Relaxed structures from a DFT study of NiO (R-3m)

They can include metastable forms and reference structures, such as a clean host or a free molecule. Learned potentials proposed many of the starting structures, and made any amorphous part.

A crystal (NiO, net moment 3.2 μB), relaxed in rev-vdW-DF2:
{"group": "R-3m", "cell": {"a": 2.954, "c": 7.23}, "sites": [["Ni", "3a", 0, 0, 0], ["O", "3b", 0, 0, 0.5]]}

A crystal (NiO), relaxed in rev-vdW-DF2:
{"group": "R-3m", "cell": {"a": 2.952, "c": 7.174}, "sites": [["Ni", "3a", 0, 0, 0], ["O", "3b", 0, 0, 0.5]]}
